Relaxed structures from a DFT study of N on O's site in amorphous In-Ga-Zn oxide (In:Ga:Zn = 1:2:1)

They can include metastable forms and reference structures, such as a clean host or a free molecule. Learned potentials proposed many of the starting structures, and made any amorphous part.

A periodic cell (Ga36In18NO98Zn18, charge -1), relaxed in r2SCAN:
171
Lattice="12.8828 0 0 0 12.8828 0 0 0 12.8828" pbc="T T T"
O 11.379 0.105 0.051
O 3.669 5.6 0.341
O 3.352 2.636 0.577
Ga 1.151 9.208 0.614
O 12.715 5.23 0.809
O 9.414 6.843 0.903
Ga 4.604 7.207 0.891
Zn 4.805 1.292 0.961
In 1.706 6.321 1.02
O 6.405 6.669 1.176
O 10.268 10.154 1.172
In 8.226 10.507 1.204
O 8.663 2.026 1.255
Ga 9.302 3.794 1.31
In 10.994 8.179 1.296
Ga 2.293 11.974 1.419
Zn 12.22 1.038 1.535
Ga 6.225 4.786 1.509
O 2.394 10.162 1.545
O 6.795 11.936 1.548
Ga 5.174 11.074 1.597
O 0.251 8.057 1.757
O 4.007 12.504 1.835
O 3.178 7.502 1.986
O 1.028 0.117 2.227
O 7.899 4.632 2.187
Zn 3.276 3.778 2.36
Zn 8.145 6.945 2.386
O 5.195 9.46 2.432
O 5.895 1.72 2.512
Ga 12.533 4.416 2.514
O 10.633 3.893 2.565
O 1.701 4.906 2.648
Ga 7.687 1.392 2.71
O 12.829 2.588 2.834
O 8.033 9.036 2.83
O 4.964 4.723 2.858
Zn 3.27 9.088 3.023
O 11.109 0.472 3.201
Ga 1.375 1.584 3.435
O 11.112 8.066 3.419
O 3.019 2.308 3.581
Ga 0.078 8.475 3.616
Zn 12.598 11.951 3.842
Ga 6.379 9.005 3.867
O 0.538 10.246 3.94
O 8.096 12.847 3.866
Zn 4.647 1.281 3.971
In 10.748 2.371 4.043
O 10.711 10.851 4.026
O 8.488 2.534 4.115
O 12.316 5.385 4.079
O 8.821 6.416 4.062
Zn 8.287 4.459 4.254
Ga 9.835 12.373 4.315
Ga 5.18 5.648 4.448
O 5.343 7.499 4.404
In 9.584 9.195 4.492
In 1.503 5.709 4.616
Zn 10.736 6.266 4.609
N 1.36 7.735 4.785
O 6.003 10.633 4.817
O 3.614 12.69 4.848
O 0.696 0.647 4.852
O 3.422 9.637 4.855
O 6.677 5.05 5.379
O 7.646 8.74 5.426
Ga 4.327 11.109 5.447
O 3.6 5.635 5.468
O 9.988 0.746 5.71
O 5.623 1.782 5.693
O 1.425 3.921 5.735
In 7.792 1.11 5.752
In 1.394 9.599 5.835
O 11.382 2.94 5.931
Ga 2.098 0.222 5.963
In 3.872 7.779 6.033
O 10.225 7.772 6.012
O 9.41 4.961 6.067
In 8.163 6.724 6.085
O 9.035 11.033 6.113
Ga 7.24 10.64 6.19
Zn 6.384 3.51 6.609
O 1.393 11.566 6.601
Ga 0.049 3.507 6.827
In 3.146 3.566 6.799
O 6.715 12.474 6.812
Ga 4.864 0.623 7.039
Ga 11.286 1.197 7.035
O 3.081 1.419 7.032
O 12.54 9.441 7.101
O 7.887 2.54 7.311
O 4.282 11.605 7.25
Ga 10.101 3.94 7.396
O 2.865 9.069 7.365
O 0.211 1.726 7.462
O 5.296 7.18 7.487
Ga 11.009 8.525 7.463
O 4.894 3.938 7.691
O 11.306 12.318 7.702
O 11.923 4.734 7.788
O 6.772 9.964 7.84
Ga 9.691 11.418 7.801
O 10.367 2.26 8.246
O 7.978 7.1 8.164
In 0.064 11.179 8.176
Ga 6.518 8.255 8.34
O 1.883 3.818 8.546
O 10.11 9.774 8.55
Zn 5.228 5.546 8.625
Ga 3.237 10.35 8.66
O 5.406 0.874 8.866
O 11.121 7.377 8.929
In 6.205 11.725 8.873
O 8.61 12.435 8.96
In 8.554 1.691 9.132
O 9.436 4.531 9.104
Ga 12.1 5.871 9.21
In 1.117 1.818 9.304
O 1.815 11.39 9.267
Ga 8.325 5.907 9.539
O 0.956 6.46 9.626
Ga 2.259 5.098 9.81
O 6.691 5.146 9.928
O 3.83 6.037 9.929
O 4.465 11.006 9.877
O 2.88 8.839 10.042
O 5.918 8.361 10.066
O 0.058 9.493 10.144
O 12.815 0.113 10.261
Ga 4.515 1.538 10.325
O 12.453 2.792 10.388
In 10.911 8.878 10.435
O 2.689 1.351 10.522
Zn 10.463 3.55 10.472
Ga 1.253 8.125 10.461
Ga 4.22 7.715 10.559
O 4.648 3.345 10.677
O 6.974 11.064 10.698
Zn 8.858 11.521 10.739
O 7.502 2.23 10.855
O 11.573 5.257 10.879
O 10.092 1.682 10.976
Ga 6.461 3.709 11.045
O 8.84 6.736 11.088
In 0.858 11.357 11.11
O 10.544 10.761 11.156
Ga 11.846 1.183 11.417
O 2.061 4.33 11.479
Zn 3.901 11.856 11.493
Ga 6.066 9.596 11.561
O 5.083 0.652 11.916
In 0.065 4.011 12.039
Ga 10.296 6.087 12.125
O 11.29 7.714 12.134
O 4.792 8.156 12.242
Ga 3.846 4.031 12.268
O 1.546 7.849 12.296
Zn 6.612 12.354 12.325
Zn 8.814 1.327 12.363
Zn 2.058 1.503 12.401
O 2.241 12.335 12.442
O 9.864 4.289 12.526
O 8.562 12.299 12.517
Zn 7.761 7.324 12.611
O 7.542 9.193 12.615
O 5.094 10.823 12.629
O 0.206 2.022 12.794
O 5.873 3.982 12.804
Ga 11.115 11.208 12.842
O 0.023 10.529 12.855

A periodic cell (Ga36In18NO98Zn18, charge -1), relaxed in HSE06:
171
Lattice="12.8828 0 0 0 12.8828 0 0 0 12.8828" pbc="T T T"
O 11.371 0.11 0.031
O 12.861 10.538 0.022
O 3.658 5.582 0.362
O 3.353 2.616 0.57
Ga 1.11 9.217 0.651
O 12.763 5.216 0.819
Zn 4.796 1.265 0.947
O 9.4 6.881 0.926
Ga 4.605 7.181 0.92
In 1.718 6.324 1.067
O 6.409 6.667 1.214
O 10.218 10.173 1.181
In 8.184 10.481 1.201
O 8.667 2.042 1.255
Ga 9.301 3.803 1.326
In 10.966 8.22 1.317
Ga 2.268 11.964 1.384
Zn 12.23 1.054 1.507
Ga 6.238 4.784 1.519
Ga 5.134 11.033 1.536
O 6.748 11.889 1.478
O 2.365 10.158 1.568
O 0.21 8.075 1.788
O 3.989 12.478 1.752
O 3.191 7.494 2.013
O 1.028 0.123 2.205
O 7.902 4.626 2.206
Zn 3.288 3.785 2.367
Zn 8.158 6.956 2.427
O 5.181 9.469 2.446
O 5.899 1.713 2.491
Ga 12.557 4.426 2.52
O 10.656 3.901 2.551
Ga 7.691 1.444 2.72
O 1.72 4.921 2.678
O 12.854 2.607 2.823
O 8.032 9.04 2.836
O 4.975 4.729 2.863
Zn 3.267 9.084 3.058
O 11.116 0.535 3.159
Ga 1.381 1.582 3.408
O 11.1 8.131 3.44
O 3.018 2.312 3.575
Ga 0.072 8.519 3.633
Zn 12.614 11.97 3.839
O 8.11 12.868 3.822
Ga 6.393 9.019 3.871
Zn 4.653 1.282 3.954
In 10.755 2.404 4.025
O 0.549 10.27 3.981
O 10.719 10.903 3.981
O 8.506 2.544 4.124
O 12.332 5.424 4.06
O 8.861 6.392 4.083
Ga 9.858 12.433 4.216
Zn 8.292 4.466 4.291
Ga 5.188 5.662 4.449
O 5.36 7.511 4.411
In 9.607 9.264 4.547
In 1.51 5.76 4.612
Zn 10.776 6.351 4.565
O 3.585 12.651 4.697
O 0.71 0.647 4.829
N 1.377 7.776 4.768
O 6.079 10.647 4.809
O 3.487 9.648 4.902
O 6.671 5.053 5.375
O 7.677 8.711 5.417
Ga 4.404 11.163 5.393
O 3.601 5.668 5.458
O 9.996 0.729 5.675
O 5.678 1.723 5.67
In 7.835 1.086 5.766
O 1.398 4.015 5.767
In 1.448 9.611 5.841
Ga 2.157 0.214 5.874
O 11.383 2.94 5.903
In 3.915 7.789 6.04
O 10.277 7.798 6.029
O 9.367 4.947 6.13
In 8.233 6.742 6.099
O 9.125 10.897 6.132
Ga 7.302 10.633 6.205
Zn 6.404 3.502 6.582
O 1.489 11.581 6.591
Ga 0.02 3.526 6.813
In 3.111 3.616 6.789
O 3.078 1.481 6.908
O 6.954 12.421 6.864
Ga 4.837 0.742 7.044
Ga 11.274 1.229 7.005
O 12.603 9.469 7.125
O 4.422 11.787 7.13
O 7.86 2.506 7.329
O 2.883 9.047 7.383
O 0.193 1.766 7.468
Ga 10.085 3.961 7.453
O 5.269 7.144 7.507
Ga 11.072 8.546 7.482
O 4.882 3.905 7.64
O 11.335 12.345 7.639
O 11.906 4.733 7.806
O 6.697 9.919 7.794
Ga 9.735 11.42 7.798
In 0.098 11.269 8.084
O 10.344 2.265 8.221
O 7.964 7.094 8.172
Ga 6.493 8.225 8.328
O 1.895 3.812 8.554
Zn 5.225 5.49 8.613
O 10.178 9.787 8.567
Ga 3.095 10.11 8.847
In 6.072 11.683 8.771
O 5.384 0.88 8.855
O 11.157 7.386 8.941
O 8.743 12.446 8.987
In 8.56 1.657 9.128
O 9.443 4.558 9.15
Ga 12.074 5.85 9.242
In 1.077 1.864 9.311
O 1.733 11.269 9.309
Ga 8.305 5.916 9.558
O 0.937 6.403 9.692
Ga 2.259 5.065 9.829
O 4.374 10.965 9.823
O 6.686 5.128 9.928
O 3.84 5.974 9.937
O 5.882 8.354 10.048
O 2.853 8.688 10.114
O 12.803 0.132 10.253
Ga 4.495 1.534 10.315
O 0.061 9.413 10.274
O 12.443 2.826 10.399
In 10.917 8.877 10.45
O 2.668 1.347 10.48
Zn 10.396 3.593 10.577
Ga 4.251 7.617 10.602
Ga 1.204 8.034 10.573
O 6.91 11.08 10.606
O 4.655 3.324 10.698
Zn 8.825 11.501 10.713
O 7.514 2.232 10.84
O 11.56 5.274 10.925
O 10.093 1.715 10.998
Ga 6.465 3.695 11.049
O 8.808 6.739 11.111
In 0.74 11.34 11.124
O 10.518 10.739 11.178
Ga 11.837 1.204 11.408
O 2.07 4.294 11.489
Ga 6.063 9.596 11.509
Zn 3.859 11.84 11.462
O 5.049 0.62 11.883
In 0.077 4.021 12.044
Ga 10.267 6.12 12.149
O 11.259 7.731 12.166
Ga 3.853 4.017 12.284
O 4.845 8.079 12.253
Zn 6.583 12.318 12.271
Zn 8.81 1.308 12.368
Zn 2.054 1.489 12.37
O 1.542 7.827 12.386
O 2.187 12.302 12.404
O 9.829 4.329 12.547
O 8.527 12.29 12.48
Zn 7.731 7.34 12.639
O 7.535 9.214 12.567
O 5.041 10.766 12.57
O 0.203 2.027 12.773
O 5.881 4.005 12.803
Ga 11.062 11.223 12.853
